Relaxed point defects in Ru2TiSn (Fm-3m)

Each is one defect in a periodic cell, named by the atoms that it adds and removes. Nearby atoms may have rearranged, and its site needn't be the most stable one. Unless it was free, the lattice is the bulk crystal's, which may come from another functional.

One interstitial Sn atom (Ru26Sn14Ti13, charge -4), loosely relaxed in r2SCAN:
53
Lattice="9.3781 -3.126 0 0 -9.3781 -3.126 -3.126 0 -9.3781" pbc="T T T"
Ru 4.724 -10.959 -10.981
Ru -1.561 -7.885 -10.983
Ru 1.585 -7.816 -10.935
Ru 4.739 -7.755 -10.893
Ti 0.06 -9.41 -9.394
Sn 3.163 -9.382 -9.38
Ti 6.253 -9.392 -9.412
Sn -0.035 -6.276 -9.445
Ti 3.069 -6.248 -9.429
Sn 6.268 -6.232 -9.36
Sn 3.111 -3.166 -9.444
Ti 0 -3.156 -9.302
Ru 1.552 -4.702 -7.979
Ru 4.694 -10.985 -7.945
Ru -1.612 -7.905 -7.932
Ru 1.543 -7.842 -7.89
Ru 4.671 -4.69 -7.886
Ru 4.69 -7.775 -7.842
Ru -1.597 -4.702 -7.844
Ru -1.541 -1.591 -7.812
Ru 1.577 -1.579 -7.719
Ti -0.205 -6.486 -6.47
Ti 3.132 -3.122 -6.396
Sn 0.022 -9.434 -6.296
Sn 6.224 -9.399 -6.336
Ti 3.133 -9.231 -6.267
Sn 3.143 -6.213 -6.306
Sn 6.24 -3.175 -6.339
Sn 0.019 -3.118 -6.253
Ti 6.233 -6.256 -6.239
Ru 1.021 -5.259 -5.247
Ru 7.918 -11.015 -4.728
Ru 1.593 -7.968 -4.706
Ru 7.713 -7.771 -4.718
Ru 4.661 -7.692 -4.739
Ru 7.833 -4.687 -4.729
Ru 4.766 -4.625 -4.703
Ru 1.643 -1.534 -4.65
Ru 5.228 -10.41 -4.2
Sn 2.419 -3.909 -3.842
Ti 3.118 -6.429 -3.175
Sn 6.232 -6.225 -3.151
Ti -0.112 -3.152 -3.175
Sn 3.113 -9.447 -3.141
Sn 0.027 -6.261 -3.109
Ti 6.366 -3.126 -3.143
Ti 6.452 -9.174 -2.979
Sn 3.828 -2.378 -2.487
Ru 4.611 -4.747 -1.671
Ru 7.8 -4.72 -1.592
Ru 1.49 -1.655 -1.619
Ru 1.561 -4.675 -1.505
Ti 0.026 -0.025 -0.084

One interstitial Sn atom (Ru26Sn14Ti13, charge -3, atomic moments summing to 1 μB), loosely relaxed in r2SCAN:
53
Lattice="9.3781 -3.126 0 0 -9.3781 -3.126 -3.126 0 -9.3781" pbc="T T T"
Ru -2.094 -8.386 -11.455
Ru 4.595 -10.889 -10.936
Ru 4.704 -7.806 -10.942
Ru 1.63 -7.741 -10.911
Sn -0.721 -6.998 -10.066
Ti -0.008 -9.528 -9.398
Ti 6.133 -9.389 -9.389
Sn 3.105 -9.343 -9.367
Sn 6.277 -6.291 -9.39
Ti 3.248 -6.249 -9.373
Sn 3.105 -3.126 -9.439
Ti 0.013 -2.978 -9.359
Sn 0.725 -5.51 -8.695
Ru 1.495 -7.869 -7.878
Ru 4.678 -7.828 -7.815
Ru -1.627 -4.767 -7.848
Ru 4.786 -4.745 -7.821
Ru -1.529 -1.697 -7.808
Ru 1.532 -1.432 -7.823
Ru 4.741 -10.865 -7.73
Ru -1.561 -7.794 -7.728
Ru 2.096 -4.119 -7.299
Sn -0.029 -9.392 -6.281
Ti 3.073 -9.359 -6.27
Sn 3.107 -6.272 -6.287
Ti 6.278 -6.267 -6.296
Sn 6.271 -9.341 -6.205
Sn -0.026 -3.179 -6.227
Sn 6.275 -3.131 -6.19
Ti -0.003 -6.279 -6.148
Ti 3.333 -2.903 -6.07
Ru 1.548 -7.811 -4.809
Ru 4.689 -10.89 -4.685
Ru 7.78 -10.942 -4.688
Ru 4.67 -7.803 -4.727
Ru 7.837 -7.832 -4.651
Ru 4.727 -4.691 -4.693
Ru 7.817 -4.742 -4.693
Ru 1.577 -1.554 -4.652
Ru 1.58 -4.695 -4.57
Sn 3.153 -9.327 -3.152
Sn 6.236 -6.293 -3.174
Ti 3.132 -6.226 -3.236
Ti 6.231 -9.37 -3.08
Sn 0.021 -6.236 -3.094
Ti 0.054 -3.149 -3.111
Sn 3.158 -3.114 -3.098
Ti 6.253 -3.129 -3.128
Ru 4.69 -4.713 -1.652
Ru 7.766 -4.768 -1.647
Ru 1.551 -1.575 -1.602
Ru 1.632 -4.638 -1.502
Ti 9.174 -3.348 -0.183

Ru in place of one Ti atom (Ru27Sn13Ti12, charge -2, atomic moments summing to 2.1 μB), relaxed in r2SCAN:
52
Lattice="9.3781 -3.126 0 0 -9.3781 -3.126 -3.126 0 -9.3781" pbc="T T T"
Ru 4.652 -10.925 -10.934
Ru -1.507 -7.8 -10.941
Ru 1.581 -7.812 -10.944
Ru 4.701 -7.816 -10.948
Ti 0.004 -9.373 -9.374
Sn 3.129 -9.37 -9.374
Ti 6.26 -9.384 -9.399
Sn 0.008 -6.247 -9.375
Ti 3.136 -6.247 -9.387
Sn 6.26 -6.203 -9.379
Ti 0.005 -3.119 -9.384
Sn 3.132 -3.128 -9.382
Ru 4.7 -10.946 -7.83
Ru -1.555 -7.826 -7.817
Ru 1.559 -7.822 -7.82
Ru 4.703 -7.81 -7.824
Ru -1.567 -4.689 -7.831
Ru 1.559 -4.69 -7.813
Ru 4.641 -4.694 -7.814
Ru -1.502 -1.556 -7.81
Ru 1.571 -1.564 -7.819
Ti 3.138 -9.378 -6.258
Sn 6.259 -9.37 -6.266
Sn 3.131 -6.251 -6.258
Ti 6.266 -6.229 -6.27
Sn 0.003 -3.131 -6.25
Ti 3.123 -3.121 -6.26
Sn 6.257 -3.123 -6.309
Sn 0.004 -9.378 -6.207
Ti -0.006 -6.272 -6.245
Ru 4.691 -10.937 -4.697
Ru 7.763 -10.945 -4.705
Ru 1.621 -7.807 -4.702
Ru 4.702 -7.812 -4.703
Ru 7.829 -7.812 -4.684
Ru 1.559 -4.692 -4.692
Ru 4.703 -4.679 -4.696
Ru 7.817 -4.676 -4.698
Ru 1.562 -1.554 -4.686
Ru 0.005 -9.377 -3.132
Sn 3.13 -9.374 -3.134
Ti 6.256 -9.383 -3.132
Sn 0.003 -6.298 -3.137
Ti 3.127 -6.254 -3.13
Sn 6.254 -6.255 -3.14
Ti 0.003 -3.117 -3.116
Sn 3.133 -3.131 -3.142
Ti 6.257 -3.128 -3.141
Ru 1.561 -4.686 -1.568
Ru 4.681 -4.69 -1.573
Ru 7.77 -4.702 -1.576
Ru 1.61 -1.576 -1.582

Ru in place of one Ti atom (Ru27Sn13Ti12, charge -4), relaxed in r2SCAN:
52
Lattice="9.3781 -3.126 0 0 -9.3781 -3.126 -3.126 0 -9.3781" pbc="T T T"
Ru 4.57 -10.953 -10.955
Ru -1.447 -7.823 -10.965
Ru 1.595 -7.803 -10.93
Ru 4.704 -7.809 -10.942
Ti 0.007 -9.372 -9.364
Sn 3.126 -9.368 -9.366
Ti 6.248 -9.405 -9.424
Sn -0.018 -6.252 -9.371
Ti 3.101 -6.254 -9.378
Sn 6.246 -6.115 -9.383
Ti -0.012 -3.121 -9.387
Sn 3.041 -3.126 -9.387
Ru 6.247 -3.203 -9.348
Ru -1.599 -4.673 -7.852
Ru 4.702 -10.954 -7.848
Ru -1.571 -7.846 -7.82
Ru 1.53 -7.837 -7.797
Ru 4.699 -7.79 -7.844
Ru 1.496 -4.711 -7.793
Ru 4.512 -4.672 -7.838
Ru 1.573 -1.568 -7.79
Ru -1.409 -1.529 -7.829
Sn 6.244 -3.135 -6.387
Ti 3.155 -9.372 -6.27
Sn 6.262 -9.358 -6.276
Sn 3.107 -6.256 -6.255
Ti 6.264 -6.187 -6.319
Ti 3.084 -3.131 -6.252
Ti -0.032 -6.297 -6.227
Sn -0.018 -3.142 -6.234
Sn -0.01 -9.402 -6.14
Ru 7.713 -10.968 -4.691
Ru 4.7 -10.93 -4.729
Ru 1.652 -7.827 -4.685
Ru 4.709 -7.792 -4.722
Ru 7.828 -7.82 -4.67
Ru 1.538 -4.707 -4.674
Ru 4.7 -4.671 -4.719
Ru 7.804 -4.658 -4.704
Ru 1.538 -1.549 -4.671
Sn 6.244 -6.253 -3.152
Sn 3.117 -3.132 -3.153
Ti 6.237 -3.131 -3.157
Sn 3.201 -9.358 -3.141
Ti 6.261 -9.377 -3.128
Sn -0.011 -6.352 -3.122
Ti 3.116 -6.245 -3.132
Ti -0.016 -3.087 -3.079
Ru 1.527 -4.676 -1.566
Ru 4.632 -4.702 -1.591
Ru 7.653 -4.681 -1.551
Ru 1.708 -1.543 -1.562

Ru in place of one Ti atom (Ru27Sn13Ti12, charge -3, atomic moments summing to 1 μB), relaxed in r2SCAN:
52
Lattice="9.3781 -3.126 0 0 -9.3781 -3.126 -3.126 0 -9.3781" pbc="T T T"
Ru 4.624 -10.937 -10.946
Ru -1.495 -7.806 -10.947
Ru 1.579 -7.807 -10.938
Ru 4.696 -7.812 -10.945
Ti 0.002 -9.372 -9.37
Sn 3.122 -9.37 -9.371
Ti 6.247 -9.388 -9.407
Sn -0.012 -6.247 -9.373
Ti 3.109 -6.249 -9.384
Sn 6.245 -6.157 -9.368
Ti -0.009 -3.119 -9.385
Sn 3.082 -3.128 -9.387
Ru 6.244 -3.168 -9.35
Ru 4.694 -10.952 -7.839
Ru -1.571 -7.836 -7.821
Ru 1.538 -7.829 -7.81
Ru 4.692 -7.803 -7.833
Ru -1.599 -4.681 -7.841
Ru 1.516 -4.702 -7.803
Ru 4.554 -4.686 -7.825
Ru 1.578 -1.566 -7.806
Ru -1.438 -1.54 -7.82
Ti 3.136 -9.378 -6.262
Sn 6.252 -9.366 -6.268
Sn 3.108 -6.256 -6.255
Ti 6.258 -6.207 -6.298
Ti 3.099 -3.125 -6.259
Sn 6.245 -3.141 -6.35
Sn -0.011 -9.378 -6.18
Ti -0.026 -6.285 -6.239
Sn -0.011 -3.135 -6.245
Ru 7.72 -10.957 -4.699
Ru 4.678 -10.935 -4.711
Ru 1.633 -7.819 -4.692
Ru 4.699 -7.802 -4.714
Ru 7.832 -7.817 -4.68
Ru 1.543 -4.695 -4.683
Ru 4.696 -4.677 -4.709
Ru 7.803 -4.667 -4.702
Ru 1.544 -1.552 -4.678
Ti 6.241 -3.131 -3.15
Sn 3.158 -9.364 -3.138
Ti 6.253 -9.38 -3.131
Sn -0.009 -6.322 -3.137
Ti 3.116 -6.251 -3.128
Sn 6.244 -6.258 -3.149
Ti -0.016 -3.109 -3.104
Sn 3.119 -3.132 -3.146
Ru 1.539 -4.678 -1.566
Ru 4.656 -4.696 -1.582
Ru 7.723 -4.695 -1.571
Ru 1.628 -1.558 -1.573

Ru in place of one Sn atom (Ru27Sn12Ti13, charge +2, atomic moments summing to 2 μB), relaxed in r2SCAN:
52
Lattice="9.3781 -3.126 0 0 -9.3781 -3.126 -3.126 0 -9.3781" pbc="T T T"
Ru 4.712 -10.943 -10.956
Ru 4.695 -7.819 -10.961
Ru -1.51 -7.769 -10.892
Ru 1.522 -7.779 -10.894
Ti 0.009 -9.375 -9.374
Sn 3.135 -9.377 -9.385
Ti 6.249 -9.377 -9.38
Ru 0.005 -6.253 -9.381
Ti 3.139 -6.255 -9.386
Sn 6.25 -6.255 -9.379
Ti 0 -3.129 -9.387
Sn 3.125 -3.128 -9.379
Ru -1.515 -7.771 -7.871
Ru 1.533 -7.764 -7.869
Ru -1.514 -4.728 -7.869
Ru 1.517 -4.738 -7.872
Ru 4.697 -10.953 -7.821
Ru 4.691 -7.814 -7.803
Ru 4.674 -4.69 -7.807
Ru -1.564 -1.562 -7.818
Ru 1.572 -1.566 -7.819
Sn 0.005 -9.372 -6.265
Sn 6.26 -9.377 -6.261
Ti 0.001 -6.253 -6.258
Ti 6.247 -6.252 -6.251
Sn 0.003 -3.121 -6.261
Sn 6.262 -3.127 -6.258
Ti 3.132 -9.387 -6.249
Sn 3.122 -6.25 -6.247
Ti 3.141 -3.118 -6.242
Ru 4.699 -10.947 -4.698
Ru 7.813 -10.945 -4.707
Ru 1.573 -7.83 -4.686
Ru 4.692 -7.819 -4.685
Ru 7.819 -7.815 -4.7
Ru 1.56 -4.678 -4.699
Ru 4.698 -4.689 -4.679
Ru 7.814 -4.688 -4.688
Ru 1.574 -1.554 -4.687
Sn 3.131 -9.386 -3.124
Ti 6.266 -9.381 -3.136
Sn 0.012 -6.258 -3.138
Ti 3.129 -6.254 -3.124
Sn 6.251 -6.256 -3.124
Ti 0.002 -3.124 -3.133
Sn 3.129 -3.136 -3.121
Ti 6.255 -3.13 -3.131
Ru 7.815 -4.681 -1.565
Ru 1.559 -1.575 -1.572
Ru 1.6 -4.743 -1.515
Ru 4.648 -4.736 -1.515
Ti 9.372 -3.134 -0.016

Ru in place of one Sn atom (Ru27Sn12Ti13, charge -2, atomic moments summing to 4.1 μB), loosely relaxed in r2SCAN:
52
Lattice="9.3781 -3.126 0 0 -9.3781 -3.126 -3.126 0 -9.3781" pbc="T T T"
Ru -1.561 -7.81 -10.965
Ru 1.563 -7.803 -10.954
Ru 4.691 -7.819 -10.956
Ru 4.7 -10.943 -10.944
Sn 3.14 -9.374 -9.385
Ti 6.344 -9.379 -9.382
Ti 0.005 -9.254 -9.385
Ru 0.005 -6.256 -9.381
Ti 3.04 -6.255 -9.38
Sn 6.245 -6.259 -9.378
Ti 0.003 -3.25 -9.379
Sn 3.124 -3.128 -9.379
Ru 4.694 -10.948 -7.823
Ru -1.556 -7.802 -7.804
Ru 1.569 -7.811 -7.811
Ru 4.696 -7.814 -7.807
Ru -1.555 -4.704 -7.811
Ru 1.569 -4.695 -7.799
Ru 4.685 -4.689 -7.819
Ru -1.563 -1.566 -7.817
Ru 1.571 -1.562 -7.821
Sn 0.004 -9.385 -6.253
Ti 3.125 -9.378 -6.255
Sn 6.245 -9.379 -6.251
Ti 6.26 -6.253 -6.262
Ti 0.008 -6.249 -6.296
Sn 0.005 -3.102 -6.255
Ti 3.129 -3.121 -6.259
Sn 6.263 -3.127 -6.259
Sn 3.137 -6.253 -6.243
Ru 4.697 -10.948 -4.689
Ru 7.812 -10.947 -4.697
Ru 1.572 -7.824 -4.688
Ru 4.69 -7.819 -4.689
Ru 7.822 -7.814 -4.696
Ru 1.562 -4.683 -4.697
Ru 4.7 -4.686 -4.69
Ru 7.815 -4.686 -4.695
Ru 1.575 -1.553 -4.69
Sn 3.128 -9.404 -3.13
Ti 6.253 -9.379 -3.125
Sn -0.002 -6.255 -3.142
Ti 3.124 -6.257 -3.091
Sn 6.267 -6.254 -3.134
Ti 0.01 -3.134 -3.127
Sn 3.13 -3.123 -3.132
Ti 6.256 -3.13 -3.131
Ru 1.565 -4.699 -1.571
Ru 4.689 -4.707 -1.58
Ru 7.818 -4.687 -1.561
Ru 1.559 -1.576 -1.569
Ti 0.004 -0.004 -0.002

Ru in place of one Sn atom (Ru27Sn12Ti13, charge -4, atomic moments summing to 2.1 μB), relaxed in r2SCAN:
52
Lattice="9.3781 -3.126 0 0 -9.3781 -3.126 -3.126 0 -9.3781" pbc="T T T"
Ru -1.577 -7.831 -11.095
Ru 1.564 -7.828 -10.958
Ru 4.68 -7.823 -10.958
Ru 4.699 -10.944 -10.944
Sn 3.148 -9.383 -9.384
Ti 6.492 -9.432 -9.379
Ti -0.056 -9.153 -9.381
Ru -0.129 -6.354 -9.373
Ti 2.996 -6.264 -9.377
Sn 6.221 -6.27 -9.373
Ti -0.018 -3.26 -9.375
Sn 3.108 -3.131 -9.365
Ru 4.693 -10.948 -7.813
Ru 1.578 -7.835 -7.808
Ru 4.681 -7.815 -7.801
Ru -1.575 -4.668 -7.788
Ru 1.548 -4.688 -7.801
Ru 4.676 -4.688 -7.818
Ru -1.58 -1.561 -7.822
Ru 1.559 -1.559 -7.82
Ru -1.581 -7.829 -7.673
Ti 0 -6.251 -6.373
Ti 3.115 -9.373 -6.262
Ti 6.246 -6.238 -6.261
Ti 3.118 -3.125 -6.264
Sn 6.276 -3.099 -6.255
Sn 0.003 -9.401 -6.232
Sn 6.222 -9.366 -6.231
Sn 3.122 -6.249 -6.24
Sn -0.004 -3.084 -6.249
Ru 4.683 -10.954 -4.683
Ru 7.79 -10.957 -4.671
Ru 1.559 -7.825 -4.714
Ru 4.679 -7.812 -4.687
Ru 7.806 -7.8 -4.697
Ru 1.554 -4.672 -4.703
Ru 4.693 -4.68 -4.694
Ru 7.797 -4.682 -4.684
Ru 1.567 -1.551 -4.689
Sn 3.128 -9.416 -3.151
Sn -0.022 -6.241 -3.172
Ti 6.248 -9.382 -3.116
Sn 6.247 -6.255 -3.127
Ti -0.01 -3.135 -3.129
Sn 3.123 -3.122 -3.141
Ti 6.233 -3.143 -3.105
Ti 3.116 -6.254 -3.018
Ru 1.542 -4.663 -1.593
Ru 4.666 -4.703 -1.559
Ru 7.796 -4.699 -1.554
Ru 1.545 -1.587 -1.569
Ti 9.368 -3.13 -0.008

Ru in place of one Sn atom (Ru27Sn12Ti13, charge +1, atomic moments summing to 3 μB), relaxed in r2SCAN:
52
Lattice="9.3781 -3.126 0 0 -9.3781 -3.126 -3.126 0 -9.3781" pbc="T T T"
Ru 4.702 -10.941 -10.95
Ru 4.693 -7.821 -10.955
Ru -1.506 -7.789 -10.91
Ru 1.521 -7.793 -10.912
Ti 0.011 -9.372 -9.373
Sn 3.132 -9.372 -9.384
Ti 6.28 -9.375 -9.382
Ru 0.004 -6.253 -9.381
Ti 3.108 -6.258 -9.381
Sn 6.253 -6.261 -9.38
Ti -0.002 -3.133 -9.387
Sn 3.123 -3.133 -9.378
Ru -1.514 -7.786 -7.854
Ru -1.513 -4.714 -7.852
Ru 1.513 -4.717 -7.853
Ru 4.693 -10.947 -7.827
Ru 1.529 -7.787 -7.847
Ru 4.694 -7.813 -7.809
Ru 4.684 -4.691 -7.813
Ru -1.562 -1.563 -7.817
Ru 1.571 -1.565 -7.82
Sn 0 -9.379 -6.256
Ti 3.132 -9.381 -6.254
Sn 6.26 -9.379 -6.266
Ti 0.004 -6.255 -6.26
Ti 6.248 -6.255 -6.256
Sn 3.122 -6.248 -6.255
Sn 0.004 -3.117 -6.254
Sn 6.264 -3.122 -6.26
Ti 3.14 -3.118 -6.247
Ru 4.7 -10.945 -4.698
Ru 7.811 -10.946 -4.702
Ru 1.572 -7.827 -4.688
Ru 4.692 -7.818 -4.688
Ru 7.82 -7.815 -4.698
Ru 1.562 -4.68 -4.698
Ru 4.7 -4.688 -4.684
Ru 7.812 -4.689 -4.687
Ru 1.574 -1.554 -4.686
Sn 3.13 -9.391 -3.131
Ti 6.264 -9.377 -3.131
Sn 0.012 -6.26 -3.131
Ti 3.126 -6.254 -3.123
Sn 6.251 -6.255 -3.12
Ti 0.003 -3.131 -3.129
Sn 3.133 -3.128 -3.128
Ti 6.255 -3.13 -3.132
Ru 7.819 -4.687 -1.559
Ru 1.56 -1.575 -1.573
Ru 1.605 -4.72 -1.537
Ru 4.648 -4.721 -1.531
Ti 9.372 -3.134 -0.011

Ru in place of one Sn atom (Ru27Sn12Ti13, charge -1, atomic moments summing to 1 μB), relaxed in r2SCAN:
52
Lattice="9.3781 -3.126 0 0 -9.3781 -3.126 -3.126 0 -9.3781" pbc="T T T"
Ru 4.714 -10.939 -10.954
Ru 4.695 -7.823 -10.961
Ru -1.538 -7.826 -10.94
Ru 1.545 -7.815 -10.935
Sn 3.157 -9.38 -9.39
Ti 6.369 -9.377 -9.392
Ti 0.01 -9.288 -9.379
Ru 0.012 -6.259 -9.367
Ti 3.009 -6.26 -9.366
Sn 6.229 -6.255 -9.376
Ti -0.001 -3.211 -9.384
Sn 3.135 -3.118 -9.382
Ru 4.702 -10.949 -7.825
Ru -1.549 -7.815 -7.828
Ru 1.566 -7.834 -7.82
Ru 4.691 -7.812 -7.803
Ru -1.54 -4.69 -7.829
Ru 1.55 -4.671 -7.822
Ru 4.671 -4.692 -7.811
Ru -1.569 -1.566 -7.821
Ru 1.576 -1.561 -7.819
Ti 0.019 -6.253 -6.369
Ti 3.132 -9.378 -6.252
Sn 6.251 -9.374 -6.259
Ti 6.248 -6.255 -6.255
Ti 3.132 -3.12 -6.251
Sn 6.252 -3.136 -6.26
Sn 0 -9.388 -6.245
Sn 3.126 -6.251 -6.236
Sn 0.003 -3.095 -6.248
Ru 4.7 -10.948 -4.696
Ru 7.815 -10.941 -4.71
Ru 1.573 -7.829 -4.686
Ru 4.692 -7.82 -4.679
Ru 7.82 -7.811 -4.707
Ru 1.562 -4.678 -4.701
Ru 4.697 -4.691 -4.677
Ru 7.811 -4.685 -4.689
Ru 1.576 -1.546 -4.688
Sn 0.009 -6.255 -3.152
Sn 3.129 -9.408 -3.137
Ti 6.265 -9.377 -3.133
Sn 6.26 -6.258 -3.124
Ti 0.004 -3.136 -3.129
Sn 3.131 -3.122 -3.138
Ti 6.254 -3.13 -3.13
Ti 3.115 -6.253 -3.034
Ru 1.574 -4.685 -1.558
Ru 4.676 -4.696 -1.553
Ru 7.81 -4.687 -1.559
Ru 1.558 -1.583 -1.569
Ti 0.001 -0.004 -0.009

Ru in place of one Sn atom (Ru27Sn12Ti13, charge -3, atomic moments summing to 3.1 μB), relaxed in r2SCAN:
52
Lattice="9.3781 -3.126 0 0 -9.3781 -3.126 -3.126 0 -9.3781" pbc="T T T"
Ru -1.595 -7.838 -10.968
Ru 1.568 -7.832 -10.951
Ru 4.681 -7.823 -10.957
Ru 4.695 -10.942 -10.945
Sn 3.145 -9.383 -9.383
Ti 6.381 -9.382 -9.382
Ti -0.009 -9.248 -9.385
Ru -0.01 -6.255 -9.382
Ti 2.983 -6.257 -9.376
Sn 6.215 -6.253 -9.375
Ti -0.01 -3.261 -9.376
Sn 3.123 -3.117 -9.377
Ru 4.685 -10.95 -7.818
Ru -1.586 -7.832 -7.802
Ru 1.573 -7.839 -7.808
Ru 4.679 -7.814 -7.802
Ru -1.585 -4.677 -7.808
Ru 1.577 -4.671 -7.793
Ru 4.664 -4.693 -7.814
Ru -1.577 -1.568 -7.816
Ru 1.558 -1.563 -7.818
Ti -0.002 -6.248 -6.395
Ti 3.116 -9.377 -6.25
Ti 6.242 -6.256 -6.258
Ti 3.112 -3.126 -6.254
Sn 6.236 -3.14 -6.256
Sn -0.008 -9.384 -6.246
Sn 6.233 -9.378 -6.25
Sn 3.119 -6.257 -6.225
Sn -0.007 -3.102 -6.249
Ru 4.685 -10.947 -4.688
Ru 7.802 -10.944 -4.702
Ru 1.558 -7.826 -4.685
Ru 4.679 -7.822 -4.681
Ru 7.807 -7.813 -4.7
Ru 1.55 -4.681 -4.695
Ru 4.684 -4.69 -4.681
Ru 7.801 -4.689 -4.693
Ru 1.562 -1.553 -4.687
Sn -0.012 -6.252 -3.156
Sn 3.115 -9.406 -3.132
Ti 6.243 -9.38 -3.125
Sn 6.252 -6.258 -3.131
Ti -0.007 -3.135 -3.128
Sn 3.116 -3.124 -3.135
Ti 6.244 -3.13 -3.128
Ti 3.112 -6.258 -2.988
Ru 1.534 -4.67 -1.573
Ru 4.695 -4.678 -1.578
Ru 7.801 -4.687 -1.562
Ru 1.545 -1.578 -1.567
Ti 9.374 -3.128 -0.003

Ti in place of one Ru atom (Ru25Sn13Ti14, charge -2), relaxed in r2SCAN:
52
Lattice="9.3781 -3.126 0 0 -9.3781 -3.126 -3.126 0 -9.3781" pbc="T T T"
Ru 1.555 -7.813 -10.951
Ru 4.679 -7.808 -10.954
Ru 4.68 -10.927 -10.937
Ti -1.578 -7.824 -10.943
Ti -0.019 -9.379 -9.363
Sn 3.113 -9.37 -9.384
Ti 6.239 -9.379 -9.358
Sn -0.019 -6.267 -9.373
Ti 3.128 -6.257 -9.388
Sn 6.247 -6.251 -9.377
Ti -0.018 -3.129 -9.38
Sn 3.123 -3.128 -9.373
Ru 4.663 -10.941 -7.804
Ru -1.576 -7.818 -7.772
Ru 1.563 -7.812 -7.812
Ru 4.681 -7.815 -7.803
Ru -1.572 -4.686 -7.808
Ru 1.547 -4.689 -7.815
Ru 4.673 -4.703 -7.82
Ru -1.568 -1.559 -7.807
Ru 1.548 -1.571 -7.824
Sn -0.013 -9.378 -6.256
Ti 3.111 -9.38 -6.259
Ti -0.012 -6.261 -6.257
Ti 6.246 -6.254 -6.258
Sn 3.116 -6.248 -6.258
Sn -0.012 -3.12 -6.251
Ti 3.111 -3.111 -6.265
Sn 6.244 -9.381 -6.249
Sn 6.24 -3.12 -6.238
Ru 4.679 -10.941 -4.682
Ru 7.786 -10.943 -4.692
Ru 1.556 -7.814 -4.729
Ru 4.687 -7.819 -4.712
Ru 7.813 -7.812 -4.686
Ru 1.551 -4.679 -4.711
Ru 4.682 -4.682 -4.703
Ru 7.794 -4.706 -4.679
Ru 1.568 -1.567 -4.683
Ti 0.004 -9.375 -3.145
Sn 3.11 -9.376 -3.15
Ti 6.242 -9.38 -3.126
Sn -0.002 -6.258 -3.144
Ti 3.111 -6.252 -3.144
Sn 6.232 -6.258 -3.131
Ti -0.007 -3.129 -3.125
Sn 3.121 -3.138 -3.126
Ti 6.243 -3.131 -3.12
Ru 1.559 -4.685 -1.562
Ru 4.694 -4.685 -1.562
Ru 7.802 -4.699 -1.576
Ru 1.548 -1.572 -1.59

Ti in place of one Ru atom (Ru53Sn27Ti28, charge +2), relaxed in r2SCAN:
108
Lattice="-9.3781 0 9.3781 0 9.3781 9.3781 -9.3781 9.3781 0" pbc="T T T"
Ru -1.52 1.565 1.565
Ru -4.692 4.691 1.56
Ru -7.815 7.889 1.562
Ti -6.253 3.126 3.125
Sn -3.134 3.124 3.121
Sn -6.259 6.25 3.119
Ti -3.126 6.253 3.125
Ti -0.044 3.154 3.17
Ti -6.203 9.336 3.177
Sn -9.416 9.352 3.165
Ru -4.69 1.561 4.688
Ru -7.819 4.691 4.686
Ru -4.693 4.688 4.685
Ru -1.565 4.691 4.689
Ru -10.947 7.808 4.694
Ru -7.812 7.805 4.7
Ru -4.688 7.817 4.69
Ru -10.955 10.948 4.703
Ru -7.82 10.943 4.65
Sn -6.258 3.124 6.244
Ti -3.126 3.129 6.251
Sn -9.382 6.25 6.253
Sn -3.126 6.248 6.252
Ti -6.253 6.252 6.252
Ti 0 6.252 6.251
Sn -12.504 9.373 6.252
Ti -9.379 9.381 6.261
Sn -6.257 9.382 6.259
Ti -3.127 9.378 6.251
Sn -9.375 12.503 6.26
Ti -6.256 12.501 6.259
Ru -10.945 4.689 7.811
Ru -7.811 4.696 7.804
Ru -4.69 4.691 7.813
Ru -14.062 7.807 7.808
Ru -10.941 7.811 7.815
Ru -7.818 7.816 7.815
Ru -4.688 7.813 7.814
Ru -1.565 7.819 7.812
Ru -14.053 10.948 7.8
Ru -10.942 10.94 7.814
Ru -7.815 10.939 7.815
Ru -4.693 10.945 7.817
Ru -10.937 14.067 7.819
Ru -7.814 14.07 7.817
Ru -7.812 1.565 7.859
Sn -9.408 3.152 9.348
Ti -6.206 3.155 9.333
Sn -15.59 9.35 9.339
Ti -0.056 9.33 9.322
Sn -12.503 6.25 9.375
Ti -9.375 6.257 9.381
Sn -6.257 6.253 9.381
Ti -3.127 6.252 9.378
Ti -12.495 9.381 9.377
Sn -9.377 9.378 9.379
Ti -6.253 9.377 9.378
Sn -3.133 9.383 9.383
Sn -12.496 12.503 9.382
Ti -9.378 12.504 9.378
Sn -6.255 12.504 9.379
Ti -3.135 12.501 9.381
Sn -9.372 15.629 9.385
Ti -6.254 15.627 9.379
Ru -7.817 4.641 10.939
Ru -10.951 4.695 10.945
Ru -14.056 7.805 10.944
Ru -10.941 7.816 10.938
Ru -7.815 7.809 10.941
Ru -4.691 7.815 10.942
Ti -17.199 10.913 10.931
Ru -14.109 10.944 10.936
Ru -10.941 10.938 10.941
Ru -7.816 10.943 10.94
Ru -4.689 10.939 10.942
Ru -14.058 14.073 10.937
Ru -10.94 14.07 10.942
Ru -7.815 14.07 10.941
Ru -10.951 17.184 10.938
Sn -9.375 6.253 12.5
Ti -6.255 6.255 12.501
Sn -12.498 9.382 12.499
Ti -9.378 9.376 12.503
Sn -6.254 9.377 12.501
Ti -3.136 9.381 12.504
Sn -15.608 12.523 12.528
Ti -12.498 12.501 12.5
Sn -9.377 12.504 12.501
Sn -12.506 15.628 12.506
Ti -9.377 15.627 12.502
Ru -10.942 7.813 14.068
Ru -7.814 7.816 14.065
Ru -14.055 10.936 14.079
Ru -10.94 10.945 14.063
Ru -7.814 10.939 14.066
Ru -17.197 14.073 14.077
Ru -14.067 14.065 14.067
Ru -10.941 14.066 14.066
Ru -14.067 17.189 14.067
Sn -9.373 9.383 15.623
Ti -6.252 9.381 15.62
Sn -12.505 12.509 15.63
Ti -9.376 12.501 15.621
Sn -15.628 15.627 15.628
Ti -12.505 15.631 15.629
Ru -10.953 10.935 17.181
Ru -14.068 14.066 17.194
Ru -17.196 17.183 17.183
